Relaxed point defects in Zr4N5 (C2/m)

Each is one defect in a periodic cell, named by the atoms that it adds and removes. Nearby atoms may have rearranged, and its site needn't be the most stable one. Unless it was free, the lattice is the bulk crystal's, which may come from another functional.

One N vacancy (N39Zr32), relaxed in r2SCAN:
71
Lattice="4.3494 -6.4473 -6.8577 -4.3494 -6.4473 6.8577 -2.0811 0 -13.6817" pbc="T T T"
N 0.852 -6.447 -14.996
Zr -0.659 -8.049 -14.478
Zr -0.659 -4.846 -14.478
Zr 1.893 -6.447 -12.934
N 0.362 -8.06 -12.402
N 0.362 -4.835 -12.402
Zr -0.953 -9.68 -11.501
Zr -0.941 -6.447 -11.511
Zr -0.953 -3.215 -11.501
N -2.334 -11.306 -11.081
N -2.371 -8.057 -11.102
N 2.988 -6.447 -11.111
N -2.371 -4.838 -11.102
N -2.334 -1.588 -11.081
N -0.735 -9.668 -9.417
N -0.729 -6.447 -9.416
N -0.735 -3.227 -9.417
Zr -2.2 -11.261 -8.992
Zr -2.157 -8.056 -9.013
Zr 3.24 -6.447 -9.034
Zr -2.157 -4.838 -9.013
Zr -2.2 -1.633 -8.992
N -3.487 -9.675 -8.14
N 1.916 -8.054 -8.126
N -3.471 -6.447 -8.131
N 1.916 -4.84 -8.126
N -3.487 -3.22 -8.14
Zr 0.377 -9.685 -7.644
Zr -4.994 -8.08 -7.642
Zr 0.396 -6.447 -7.641
Zr -4.994 -4.814 -7.642
Zr 0.377 -3.209 -7.644
N -1.037 -11.286 -6.847
N -1.04 -8.061 -6.845
N -6.406 -6.447 -6.777
N -1.04 -4.833 -6.845
N -1.037 -1.608 -6.847
Zr -2.461 -9.684 -6.045
Zr 2.914 -8.064 -6.043
Zr -2.451 -6.447 -6.044
Zr 2.914 -4.831 -6.043
Zr -2.461 -3.211 -6.045
N 1.405 -9.671 -5.539
N -3.985 -8.06 -5.541
N 1.399 -6.447 -5.543
N -3.985 -4.834 -5.541
N 1.405 -3.223 -5.539
Zr -5.331 -6.447 -4.827
Zr 0.043 -11.275 -4.681
Zr 0.084 -8.061 -4.658
Zr 0.084 -4.834 -4.658
Zr 0.043 -1.62 -4.681
N -1.351 -9.658 -4.254
N -1.341 -6.447 -4.268
N -1.351 -3.236 -4.254
N 0.298 -11.286 -2.58
N 0.287 -8.055 -2.573
N 0.287 -4.839 -2.573
N 0.298 -1.608 -2.58
Zr -1.122 -9.673 -2.157
Zr -1.136 -6.447 -2.17
Zr -1.122 -3.222 -2.157
N -2.454 -8.051 -1.288
N -2.454 -4.843 -1.288
Zr -3.936 -6.447 -0.71
N -0.009 -9.674 -0.002
N -0.009 -6.447 0.012
N -0.009 -3.22 -0.002
Zr -1.423 -8.07 0.811
Zr -1.423 -4.825 0.811
N -2.969 -6.447 1.279
